Relaxed structures from a DFT study of Mn substituting for Rh at the Σ5 (310)[001] symmetric tilt grain boundary in CsCl-type RhAl

They can include metastable forms and reference structures, such as a clean host or a free molecule. Learned potentials proposed many of the starting structures, and made any amorphous part.

A periodic cell (Al78MnRh77, net moment 4.2 μB), relaxed in r2SCAN with the first 24 atoms held:
156
Lattice="8.9356 0 0 0 9.419 0 0 0 25.4271" pbc="T T T"
Rh 0 4.357 0
Rh 2.979 4.357 0
Rh 5.957 4.357 0
Al 1.489 8.92 0
Al 4.468 8.92 0
Al 7.446 8.92 0
Rh 0 1.324 1.293
Rh 2.979 1.324 1.293
Rh 5.957 1.324 1.293
Al 1.489 6.071 1.302
Al 4.468 6.071 1.302
Al 7.446 6.071 1.302
Al 1.489 3.238 1.938
Al 4.468 3.238 1.938
Al 7.446 3.238 1.938
Al 1.489 3.238 23.49
Al 4.468 3.238 23.49
Al 7.446 3.238 23.49
Rh 0 1.324 24.134
Rh 2.979 1.324 24.134
Rh 5.957 1.324 24.134
Al 1.489 6.071 24.125
Al 4.468 6.071 24.125
Al 7.446 6.071 24.125
Rh 0 7.958 2.081
Rh 2.978 7.958 2.077
Rh 5.958 7.958 2.077
Al 1.489 0.439 3.054
Al 4.468 0.439 3.053
Al 7.446 0.439 3.054
Rh -0.001 5.097 3.059
Rh 2.978 5.098 3.059
Rh 5.957 5.098 3.059
Rh 0 2.341 4.022
Rh 2.977 2.342 4.017
Rh 5.958 2.342 4.018
Al 1.488 7.047 3.969
Al 4.468 7.048 3.968
Al 7.447 7.047 3.969
Al 1.488 4.189 4.947
Al 4.467 4.189 4.946
Al 7.446 4.189 4.947
Rh -0.001 8.92 4.96
Rh 2.978 8.92 4.952
Rh 5.957 8.92 4.952
Al 1.49 1.401 5.869
Al 4.467 1.403 5.859
Al 7.444 1.401 5.869
Rh -0.001 6.097 5.871
Rh 2.976 6.095 5.862
Rh 5.959 6.095 5.862
Rh 2.978 3.278 6.848
Rh 5.956 3.278 6.847
Al 1.485 7.973 6.838
Al 4.467 7.975 6.83
Al 7.449 7.973 6.838
Rh -0.001 3.281 6.855
Rh 2.987 0.456 7.746
Rh 5.947 0.456 7.746
Rh -0.001 0.457 7.755
Al 1.486 5.187 7.763
Al 4.467 5.181 7.756
Al 7.449 5.187 7.763
Al 1.488 2.325 8.743
Al 4.467 2.311 8.739
Al 7.447 2.326 8.743
Rh 2.98 7.034 8.691
Rh 5.954 7.034 8.691
Rh 8.935 7.06 8.772
Rh 2.988 4.257 9.64
Rh 5.947 4.256 9.64
Al 1.52 8.968 9.605
Al 7.414 8.969 9.605
Rh 0 4.271 9.651
Al 4.467 8.927 9.687
Rh 0 1.353 10.646
Rh 2.978 1.417 10.646
Rh 5.956 1.417 10.646
Al 1.551 6.067 10.714
Al 7.383 6.066 10.714
Al 4.468 6.168 10.783
Al 1.484 3.304 11.418
Al 4.466 3.321 11.422
Al 7.45 3.304 11.418
Rh 2.892 8.051 11.414
Rh 6.042 8.052 11.413
Mn 8.934 8.027 11.553
Al 4.469 0.492 12.72
Rh 0 5.086 12.671
Rh 2.979 5.061 12.706
Rh 5.957 5.06 12.706
Al 1.52 0.59 12.776
Al 7.418 0.59 12.775
Al 1.497 3.378 14.025
Al 4.47 3.374 14.029
Al 7.444 3.378 14.025
Rh 2.974 8.123 14.003
Rh 5.969 8.123 14.004
Rh 0.003 8.156 13.982
Al 1.485 6.202 14.634
Al 4.47 6.204 14.643
Al 7.455 6.202 14.634
Rh 0.003 1.495 14.821
Rh 2.987 1.485 14.812
Rh 5.955 1.485 14.813
Rh 0.002 4.341 15.773
Rh 2.981 4.342 15.78
Rh 5.96 4.342 15.78
Al 1.499 9.001 15.783
Al 4.471 8.991 15.776
Al 7.443 9.001 15.783
Al 1.494 2.388 16.698
Al 4.47 2.389 16.7
Al 7.446 2.388 16.698
Rh 0.003 7.087 16.723
Rh 2.98 7.089 16.734
Rh 5.96 7.089 16.734
Rh 0.002 0.501 17.674
Rh 2.982 0.503 17.676
Rh 5.957 0.503 17.676
Al 1.491 5.235 17.666
Al 4.47 5.236 17.668
Al 7.449 5.235 17.666
Rh 0.002 3.323 18.58
Rh 2.98 3.324 18.581
Rh 5.96 3.324 18.581
Al 1.49 8.015 18.588
Al 4.469 8.015 18.589
Al 7.449 8.015 18.588
Al 1.49 1.433 19.558
Al 4.469 1.434 19.56
Al 7.448 1.433 19.558
Rh 0.001 6.129 19.57
Rh 2.978 6.13 19.57
Rh 5.959 6.13 19.57
Al 1.49 4.218 20.483
Al 4.469 4.219 20.482
Al 7.447 4.218 20.483
Rh 0.001 8.947 20.473
Rh 2.979 8.947 20.474
Rh 5.958 8.947 20.474
Rh 0 2.362 21.409
Rh 2.978 2.363 21.409
Rh 5.958 2.363 21.409
Al 1.49 7.069 21.46
Al 4.468 7.069 21.46
Al 7.447 7.069 21.46
Al 1.49 0.453 22.37
Al 4.468 0.454 22.37
Al 7.447 0.454 22.37
Rh 0 5.111 22.371
Rh 2.979 5.112 22.371
Rh 5.957 5.112 22.37
Rh -0.001 7.965 23.351
Rh 2.978 7.965 23.351
Rh 5.957 7.966 23.351

A periodic cell (Al78MnRh77, net moment 3.4 μB), relaxed in r2SCAN with the first 24 atoms held:
156
Lattice="8.9356 0 0 0 9.419 0 0 0 25.4271" pbc="T T T"
Rh 0 4.357 0
Rh 2.979 4.357 0
Rh 5.957 4.357 0
Al 1.489 8.92 0
Al 4.468 8.92 0
Al 7.446 8.92 0
Rh 0 1.324 1.293
Rh 2.979 1.324 1.293
Rh 5.957 1.324 1.293
Al 1.489 6.071 1.302
Al 4.468 6.071 1.302
Al 7.446 6.071 1.302
Al 1.489 3.238 1.938
Al 4.468 3.238 1.938
Al 7.446 3.238 1.938
Al 1.489 3.238 23.49
Al 4.468 3.238 23.49
Al 7.446 3.238 23.49
Rh 0 1.324 24.134
Rh 2.979 1.324 24.134
Rh 5.957 1.324 24.134
Al 1.489 6.071 24.125
Al 4.468 6.071 24.125
Al 7.446 6.071 24.125
Rh 0 7.962 2.072
Rh 2.978 7.961 2.072
Rh 5.958 7.961 2.072
Al 1.489 0.447 3.051
Al 4.468 0.446 3.051
Al 7.447 0.447 3.051
Rh -0.001 5.104 3.053
Rh 2.978 5.103 3.053
Rh 5.957 5.103 3.053
Rh 0 2.35 4.011
Rh 2.979 2.351 4.015
Rh 5.956 2.351 4.016
Al 1.489 7.059 3.962
Al 4.468 7.059 3.96
Al 7.446 7.059 3.962
Al 1.488 4.201 4.94
Al 4.467 4.201 4.943
Al 7.446 4.201 4.94
Rh -0.001 8.936 4.946
Rh 2.978 8.937 4.944
Rh 5.957 8.937 4.944
Rh -0.001 6.112 5.845
Rh 2.979 6.111 5.847
Rh 5.955 6.112 5.847
Al 1.488 1.416 5.867
Al 4.467 1.416 5.869
Al 7.446 1.416 5.868
Rh 2.978 3.298 6.843
Rh 5.955 3.298 6.844
Rh 8.935 3.296 6.83
Al 1.491 8.003 6.821
Al 4.467 8.006 6.815
Al 7.443 8.003 6.821
Al 1.489 5.205 7.743
Al 7.444 5.205 7.743
Rh 2.977 0.478 7.752
Rh 5.957 0.478 7.752
Rh 8.935 0.481 7.753
Al 4.467 5.206 7.75
Al 4.467 2.346 8.74
Al 1.483 2.354 8.741
Al 7.45 2.354 8.741
Rh 2.985 7.07 8.668
Rh 5.948 7.07 8.668
Rh 8.934 7.072 8.656
Rh 2.984 4.301 9.636
Rh 5.949 4.301 9.636
Rh 8.934 4.308 9.623
Al 1.482 8.978 9.661
Al 4.466 8.97 9.659
Al 7.451 8.978 9.661
Rh 2.979 1.451 10.635
Rh 5.953 1.45 10.635
Al 1.53 6.19 10.636
Al 7.403 6.19 10.636
Rh 8.934 1.459 10.654
Al 4.467 6.169 10.776
Al 1.481 3.359 11.412
Al 4.466 3.362 11.417
Al 7.451 3.358 11.412
Rh 8.934 8.022 11.404
Rh 2.976 8.082 11.42
Rh 5.957 8.082 11.421
Al 1.461 0.471 12.715
Al 4.468 0.502 12.715
Al 7.475 0.471 12.715
Rh 2.913 5.087 12.717
Rh 6.022 5.086 12.718
Mn -0.001 5.417 12.717
Al 1.484 3.36 14.019
Al 4.47 3.363 14.014
Al 7.455 3.359 14.019
Rh 0.002 8.022 14.024
Rh 2.979 8.082 14.006
Rh 5.961 8.082 14.006
Al 4.47 6.171 14.654
Rh 0.003 1.46 14.776
Rh 2.983 1.451 14.794
Rh 5.958 1.451 14.794
Al 1.532 6.192 14.794
Al 7.407 6.192 14.795
Rh 0.002 4.309 15.807
Rh 2.987 4.302 15.793
Rh 5.952 4.302 15.793
Al 1.486 8.977 15.767
Al 4.47 8.969 15.769
Al 7.454 8.977 15.767
Al 4.469 2.347 16.689
Al 1.486 2.355 16.689
Al 7.453 2.355 16.689
Rh 0.002 7.074 16.773
Rh 2.989 7.072 16.761
Rh 5.951 7.072 16.761
Rh 0.001 0.482 17.675
Rh 2.98 0.48 17.677
Rh 5.959 0.48 17.677
Al 1.492 5.206 17.686
Al 4.469 5.207 17.678
Al 7.447 5.206 17.686
Rh 0.001 3.297 18.598
Rh 2.981 3.299 18.585
Rh 5.958 3.299 18.584
Al 1.493 8.004 18.607
Al 4.469 8.007 18.613
Al 7.445 8.004 18.607
Al 1.49 1.417 19.561
Al 4.468 1.417 19.559
Al 7.448 1.417 19.561
Rh 0.001 6.113 19.583
Rh 2.98 6.112 19.582
Rh 5.957 6.112 19.581
Al 1.49 4.201 20.488
Al 4.468 4.202 20.485
Al 7.447 4.201 20.488
Rh 0.001 8.936 20.482
Rh 2.979 8.936 20.484
Rh 5.958 8.936 20.484
Rh 0 2.35 21.416
Rh 2.979 2.351 21.412
Rh 5.956 2.351 21.412
Al 1.49 7.059 21.466
Al 4.468 7.059 21.467
Al 7.447 7.059 21.466
Al 1.489 0.448 22.376
Al 4.468 0.448 22.376
Al 7.447 0.448 22.376
Rh 0 5.104 22.375
Rh 2.979 5.103 22.375
Rh 5.957 5.103 22.375
Rh -0.001 7.962 23.354
Rh 2.978 7.962 23.355
Rh 5.957 7.962 23.355

A periodic cell (Al78MnRh77, net moment 2.9 μB), relaxed in r2SCAN with the first 24 atoms held:
156
Lattice="8.9356 0 0 0 9.419 0 0 0 25.4271" pbc="T T T"
Rh 0 4.357 0
Rh 2.979 4.357 0
Rh 5.957 4.357 0
Al 1.489 8.92 0
Al 4.468 8.92 0
Al 7.446 8.92 0
Rh 0 1.324 1.293
Rh 2.979 1.324 1.293
Rh 5.957 1.324 1.293
Al 1.489 6.071 1.302
Al 4.468 6.071 1.302
Al 7.446 6.071 1.302
Al 1.489 3.238 1.938
Al 4.468 3.238 1.938
Al 7.446 3.238 1.938
Al 1.489 3.238 23.49
Al 4.468 3.238 23.49
Al 7.446 3.238 23.49
Rh 0 1.324 24.134
Rh 2.979 1.324 24.134
Rh 5.957 1.324 24.134
Al 1.489 6.071 24.125
Al 4.468 6.071 24.125
Al 7.446 6.071 24.125
Rh 0 7.962 2.078
Rh 2.978 7.962 2.075
Rh 5.958 7.962 2.076
Al 1.489 0.446 3.057
Al 4.468 0.446 3.057
Al 7.446 0.446 3.057
Rh -0.001 5.105 3.06
Rh 2.978 5.105 3.056
Rh 5.957 5.105 3.056
Rh -0.001 2.351 4.015
Rh 2.978 2.352 4.018
Rh 5.957 2.352 4.018
Al 1.487 7.06 3.97
Al 4.467 7.064 3.963
Al 7.447 7.06 3.97
Al 1.486 4.201 4.947
Al 4.467 4.205 4.943
Al 7.448 4.2 4.947
Rh -0.001 8.935 4.959
Rh 2.977 8.934 4.955
Rh 5.957 8.934 4.955
Al 1.486 1.419 5.871
Al 4.467 1.414 5.869
Al 7.448 1.42 5.871
Rh -0.001 6.114 5.862
Rh 2.982 6.117 5.853
Rh 5.952 6.116 5.853
Rh 2.985 3.3 6.842
Rh 5.949 3.3 6.842
Al 4.467 7.996 6.842
Rh 8.935 3.304 6.863
Al 1.481 7.995 6.852
Al 7.452 7.995 6.852
Al 1.519 5.21 7.732
Al 7.414 5.211 7.732
Rh 2.979 0.48 7.755
Rh 5.954 0.48 7.755
Rh 8.934 0.476 7.759
Al 4.467 5.213 7.771
Al 1.509 2.353 8.728
Al 4.466 2.372 8.749
Al 7.424 2.352 8.728
Rh 8.934 7.005 8.73
Rh 2.977 7.07 8.7
Rh 5.955 7.07 8.7
Rh 2.959 4.323 9.65
Rh 5.975 4.323 9.649
Mn 8.934 4.374 9.613
Al 1.484 8.981 9.656
Al 4.466 8.991 9.653
Al 7.448 8.981 9.656
Rh 2.975 1.48 10.643
Rh 5.957 1.48 10.643
Rh 8.934 1.507 10.608
Al 1.519 6.2 10.84
Al 4.466 6.186 10.787
Al 7.414 6.2 10.84
Al 1.482 3.385 11.419
Al 4.466 3.381 11.407
Al 7.45 3.385 11.419
Rh 2.985 8.125 11.424
Rh 5.947 8.125 11.424
Rh 8.934 8.119 11.418
Al 1.484 0.512 12.713
Al 4.468 0.519 12.723
Al 7.452 0.512 12.713
Rh -0.001 5.085 12.747
Rh 2.984 5.082 12.752
Rh 5.951 5.082 12.753
Al 4.47 3.348 14.022
Al 1.489 3.352 14.024
Al 7.45 3.352 14.024
Rh 0.002 8.087 14.008
Rh 2.981 8.093 14.008
Rh 5.96 8.093 14.008
Al 1.493 6.18 14.675
Al 4.469 6.183 14.673
Al 7.445 6.18 14.675
Rh 0.002 1.453 14.791
Rh 2.982 1.454 14.796
Rh 5.959 1.454 14.796
Rh 0.001 4.31 15.789
Rh 2.981 4.308 15.784
Rh 5.958 4.308 15.784
Al 1.491 8.968 15.771
Al 4.47 8.968 15.772
Al 7.449 8.968 15.772
Al 1.49 2.357 16.688
Al 4.469 2.356 16.688
Al 7.449 2.357 16.688
Rh 0.002 7.067 16.743
Rh 2.98 7.065 16.743
Rh 5.959 7.065 16.743
Rh 0.001 0.481 17.671
Rh 2.98 0.481 17.672
Rh 5.959 0.48 17.672
Al 1.491 5.212 17.671
Al 4.469 5.212 17.67
Al 7.447 5.212 17.671
Rh 0.001 3.302 18.58
Rh 2.98 3.303 18.578
Rh 5.958 3.303 18.578
Al 1.49 8 18.594
Al 4.469 8 18.594
Al 7.448 8 18.594
Al 1.49 1.418 19.556
Al 4.468 1.418 19.556
Al 7.447 1.418 19.556
Rh 0 6.114 19.573
Rh 2.979 6.113 19.574
Rh 5.957 6.113 19.574
Al 1.49 4.204 20.482
Al 4.468 4.204 20.481
Al 7.447 4.204 20.482
Rh 0.001 8.936 20.475
Rh 2.979 8.935 20.476
Rh 5.958 8.935 20.476
Rh 0 2.353 21.408
Rh 2.979 2.352 21.408
Rh 5.957 2.352 21.408
Al 1.49 7.059 21.461
Al 4.468 7.059 21.461
Al 7.447 7.059 21.461
Al 1.489 0.449 22.372
Al 4.468 0.448 22.372
Al 7.447 0.449 22.372
Rh 0 5.105 22.371
Rh 2.979 5.104 22.372
Rh 5.957 5.104 22.372
Rh -0.001 7.963 23.351
Rh 2.978 7.962 23.352
Rh 5.957 7.962 23.351

A periodic cell (Al78MnRh77, net moment 3.6 μB), relaxed in r2SCAN with the first 24 atoms held:
156
Lattice="8.9356 0 0 0 9.419 0 0 0 25.4271" pbc="T T T"
Rh 0 4.357 0
Rh 2.979 4.357 0
Rh 5.957 4.357 0
Al 1.489 8.92 0
Al 4.468 8.92 0
Al 7.446 8.92 0
Rh 0 1.324 1.293
Rh 2.979 1.324 1.293
Rh 5.957 1.324 1.293
Al 1.489 6.071 1.302
Al 4.468 6.071 1.302
Al 7.446 6.071 1.302
Al 1.489 3.238 1.938
Al 4.468 3.238 1.938
Al 7.446 3.238 1.938
Al 1.489 3.238 23.49
Al 4.468 3.238 23.49
Al 7.446 3.238 23.49
Rh 0 1.324 24.134
Rh 2.979 1.324 24.134
Rh 5.957 1.324 24.134
Al 1.489 6.071 24.125
Al 4.468 6.071 24.125
Al 7.446 6.071 24.125
Rh 0 7.964 2.077
Rh 2.978 7.964 2.078
Rh 5.957 7.964 2.078
Al 1.489 0.45 3.055
Al 4.467 0.451 3.055
Al 7.446 0.45 3.055
Rh -0.001 5.109 3.058
Rh 2.977 5.108 3.055
Rh 5.957 5.109 3.055
Rh -0.001 2.358 4.021
Rh 2.977 2.357 4.016
Rh 5.958 2.357 4.016
Al 1.488 7.064 3.967
Al 4.467 7.065 3.967
Al 7.446 7.064 3.967
Al 1.488 4.213 4.945
Al 4.467 4.214 4.936
Al 7.446 4.213 4.945
Rh -0.001 8.943 4.96
Rh 2.977 8.944 4.955
Rh 5.957 8.944 4.955
Al 1.486 1.425 5.871
Al 4.467 1.429 5.863
Al 7.448 1.425 5.871
Rh -0.001 6.124 5.864
Rh 2.976 6.122 5.854
Rh 5.957 6.122 5.854
Rh 2.981 3.315 6.838
Rh 5.952 3.315 6.838
Rh 8.935 3.316 6.849
Al 1.486 8.009 6.837
Al 4.467 8.007 6.833
Al 7.447 8.009 6.837
Al 4.467 5.215 7.744
Rh 2.985 0.497 7.752
Rh 5.948 0.497 7.752
Rh 8.934 0.512 7.788
Al 1.484 5.221 7.766
Al 7.45 5.221 7.766
Al 1.508 2.393 8.716
Al 7.426 2.393 8.716
Rh 2.985 7.066 8.685
Rh 5.948 7.065 8.686
Rh 8.934 7.072 8.706
Al 4.467 2.369 8.752
Rh 2.988 4.333 9.64
Rh 5.947 4.332 9.64
Al 1.537 8.944 9.601
Al 7.395 8.944 9.601
Rh 8.935 4.294 9.677
Al 4.466 8.996 9.662
Rh 2.919 1.477 10.629
Rh 6.012 1.476 10.629
Mn 8.934 1.393 10.709
Al 1.472 6.207 10.802
Al 4.467 6.189 10.795
Al 7.462 6.206 10.803
Al 1.554 3.424 11.424
Al 4.466 3.351 11.411
Al 7.38 3.422 11.424
Rh 2.975 8.11 11.416
Rh 5.957 8.11 11.416
Rh 8.934 8.239 11.392
Al 4.469 0.496 12.723
Rh 0 5.032 12.739
Rh 2.987 5.085 12.746
Rh 5.95 5.084 12.746
Al 1.569 0.462 12.813
Al 7.369 0.463 12.812
Al 1.501 3.309 14.012
Al 4.47 3.326 14.019
Al 7.439 3.308 14.013
Rh 0.003 8.047 13.995
Rh 2.997 8.058 14.025
Rh 5.945 8.058 14.025
Al 4.47 6.146 14.696
Al 1.493 6.15 14.669
Al 7.447 6.15 14.669
Rh 0.003 1.42 14.781
Rh 2.993 1.43 14.825
Rh 5.948 1.43 14.826
Rh 0.002 4.28 15.772
Rh 2.979 4.283 15.785
Rh 5.961 4.283 15.785
Al 1.492 8.937 15.77
Al 4.47 8.942 15.795
Al 7.449 8.937 15.77
Al 1.489 2.336 16.691
Al 4.47 2.343 16.709
Al 7.45 2.336 16.691
Rh 0.002 7.042 16.738
Rh 2.98 7.04 16.75
Rh 5.96 7.04 16.75
Rh 0.002 0.463 17.663
Rh 2.978 0.461 17.681
Rh 5.961 0.461 17.681
Al 1.489 5.19 17.669
Al 4.469 5.191 17.674
Al 7.45 5.19 17.669
Rh 0.002 3.286 18.578
Rh 2.978 3.287 18.584
Rh 5.961 3.287 18.584
Al 1.49 7.982 18.595
Al 4.469 7.981 18.6
Al 7.448 7.982 18.595
Al 1.489 1.404 19.558
Al 4.469 1.403 19.561
Al 7.448 1.404 19.558
Rh 0.001 6.1 19.571
Rh 2.978 6.098 19.576
Rh 5.959 6.098 19.576
Al 1.49 4.193 20.485
Al 4.468 4.193 20.484
Al 7.448 4.193 20.485
Rh 0.001 8.925 20.472
Rh 2.979 8.924 20.479
Rh 5.958 8.924 20.479
Rh 0 2.344 21.408
Rh 2.978 2.344 21.409
Rh 5.958 2.344 21.409
Al 1.49 7.051 21.461
Al 4.468 7.05 21.462
Al 7.447 7.051 21.461
Al 1.489 0.443 22.374
Al 4.468 0.443 22.374
Al 7.447 0.443 22.373
Rh 0 5.1 22.371
Rh 2.979 5.099 22.373
Rh 5.957 5.099 22.373
Rh 0 7.96 23.351
Rh 2.978 7.959 23.352
Rh 5.957 7.96 23.352

A slab (Al78MnRh77, net moment 4.9 μB), relaxed in r2SCAN with the first 24 atoms held:
156
Lattice="8.9356 0 0 0 9.419 0 0 0 38.47" pbc="T T F"
Al 1.491 3.22 15.878
Al 4.47 3.22 15.878
Al 7.448 3.22 15.878
Rh 0.002 1.298 16.538
Rh 2.98 1.298 16.538
Rh 5.959 1.298 16.538
Al 1.491 6.065 16.52
Al 4.47 6.065 16.52
Al 7.448 6.065 16.52
Rh 0.002 4.334 17.822
Rh 2.98 4.334 17.822
Rh 5.959 4.334 17.822
Al 1.491 8.882 17.813
Al 4.47 8.882 17.813
Al 7.448 8.882 17.813
Rh 0.002 1.294 19.109
Rh 2.98 1.294 19.109
Rh 5.959 1.294 19.109
Al 1.491 6.041 19.126
Al 4.47 6.041 19.126
Al 7.448 6.041 19.126
Al 1.491 3.213 19.758
Al 4.47 3.213 19.758
Al 7.448 3.213 19.758
Al 1.491 3.178 6.486
Al 4.483 3.185 6.497
Al 7.435 3.185 6.497
Mn 1.491 6.142 7.165
Rh 2.984 1.407 7.342
Rh 5.959 1.371 7.336
Rh 8.935 1.407 7.342
Al 1.491 8.93 8.105
Al 4.464 8.892 8.092
Al 7.454 8.892 8.092
Rh 5.96 4.235 8.198
Rh 2.987 4.267 8.174
Rh 8.932 4.266 8.174
Al 1.491 2.379 9.12
Al 4.485 2.362 9.124
Al 7.433 2.362 9.125
Rh 0.001 7.105 9.107
Rh 2.98 7.105 9.108
Rh 5.958 7.118 9.132
Al 1.491 5.213 10.021
Al 4.474 5.23 9.985
Al 7.444 5.23 9.985
Rh 0 0.473 10.081
Rh 2.981 0.473 10.081
Rh 5.958 0.48 10.086
Al 1.491 7.981 10.946
Rh 2.983 3.308 10.996
Rh 5.959 3.311 11.011
Rh 8.935 3.307 10.996
Al 4.481 7.986 10.956
Al 7.436 7.986 10.956
Al 1.491 1.41 11.936
Al 4.47 1.41 11.94
Al 7.447 1.41 11.94
Rh 2.983 6.1 11.971
Rh 5.959 6.094 11.98
Rh 8.935 6.1 11.97
Al 1.491 4.201 12.871
Al 4.469 4.201 12.874
Al 7.449 4.201 12.874
Rh 0.002 8.922 12.86
Rh 2.98 8.922 12.86
Rh 5.959 8.923 12.866
Rh 0.002 2.342 13.815
Rh 2.979 2.342 13.815
Rh 5.958 2.342 13.819
Al 1.491 7.047 13.835
Al 4.469 7.048 13.838
Al 7.448 7.048 13.838
Al 1.491 0.436 14.752
Al 4.468 0.436 14.754
Al 7.45 0.436 14.753
Rh 0.002 5.091 14.778
Rh 2.98 5.09 14.779
Rh 5.959 5.09 14.783
Rh 0.002 7.95 15.735
Rh 2.98 7.95 15.735
Rh 5.959 7.951 15.737
Rh 0.001 7.934 19.903
Rh 2.98 7.934 19.904
Rh 5.958 7.934 19.904
Al 1.491 0.421 20.873
Al 4.469 0.421 20.873
Al 7.448 0.421 20.873
Rh 0.001 5.077 20.885
Rh 2.98 5.079 20.887
Rh 5.958 5.079 20.888
Rh 0.001 2.322 21.84
Rh 2.98 2.323 21.839
Rh 5.959 2.323 21.839
Al 1.49 7.028 21.795
Al 4.469 7.028 21.796
Al 7.448 7.028 21.795
Al 1.491 4.176 22.771
Al 4.47 4.176 22.773
Al 7.449 4.176 22.771
Rh 0.002 8.91 22.785
Rh 2.98 8.91 22.782
Rh 5.96 8.91 22.781
Al 1.49 1.391 23.69
Al 4.47 1.391 23.689
Al 7.449 1.391 23.69
Rh 0.002 6.083 23.698
Rh 2.979 6.086 23.701
Rh 5.96 6.086 23.701
Al 1.49 7.977 24.649
Al 4.47 7.978 24.648
Al 7.45 7.977 24.649
Rh 0.002 3.262 24.669
Rh 2.978 3.263 24.663
Rh 5.962 3.263 24.663
Rh 0.002 0.46 25.61
Rh 2.976 0.46 25.594
Rh 5.963 0.46 25.593
Al 1.489 5.152 25.6
Al 4.47 5.153 25.597
Al 7.45 5.152 25.6
Rh 0.002 7.049 26.532
Rh 2.976 7.05 26.521
Rh 5.963 7.05 26.521
Al 1.484 2.33 26.583
Al 4.47 2.337 26.561
Al 7.455 2.33 26.583
Rh 0.002 4.204 27.474
Rh 2.978 4.205 27.453
Rh 5.962 4.205 27.453
Al 1.483 8.971 27.483
Al 4.47 8.974 27.46
Al 7.457 8.971 27.483
Al 1.484 6.106 28.416
Al 4.47 6.091 28.398
Al 7.455 6.106 28.416
Rh 2.987 1.452 28.492
Rh 5.954 1.452 28.492
Rh 0.003 1.451 28.576
Rh 2.986 8.015 29.265
Rh 5.954 8.014 29.265
Rh 0.002 8.068 29.37
Al 1.486 3.341 29.505
Al 4.47 3.323 29.48
Al 7.454 3.341 29.504
Rh 2.986 5.214 30.19
Rh 5.953 5.213 30.19
Rh 0.002 5.266 30.226
Al 1.561 0.399 30.314
Al 4.47 0.417 30.315
Al 7.379 0.399 30.313
Al 4.47 6.946 31.198
Al 1.532 6.98 31.175
Al 7.407 6.98 31.175
Rh 2.993 8.767 31.978
Rh 5.948 8.767 31.978
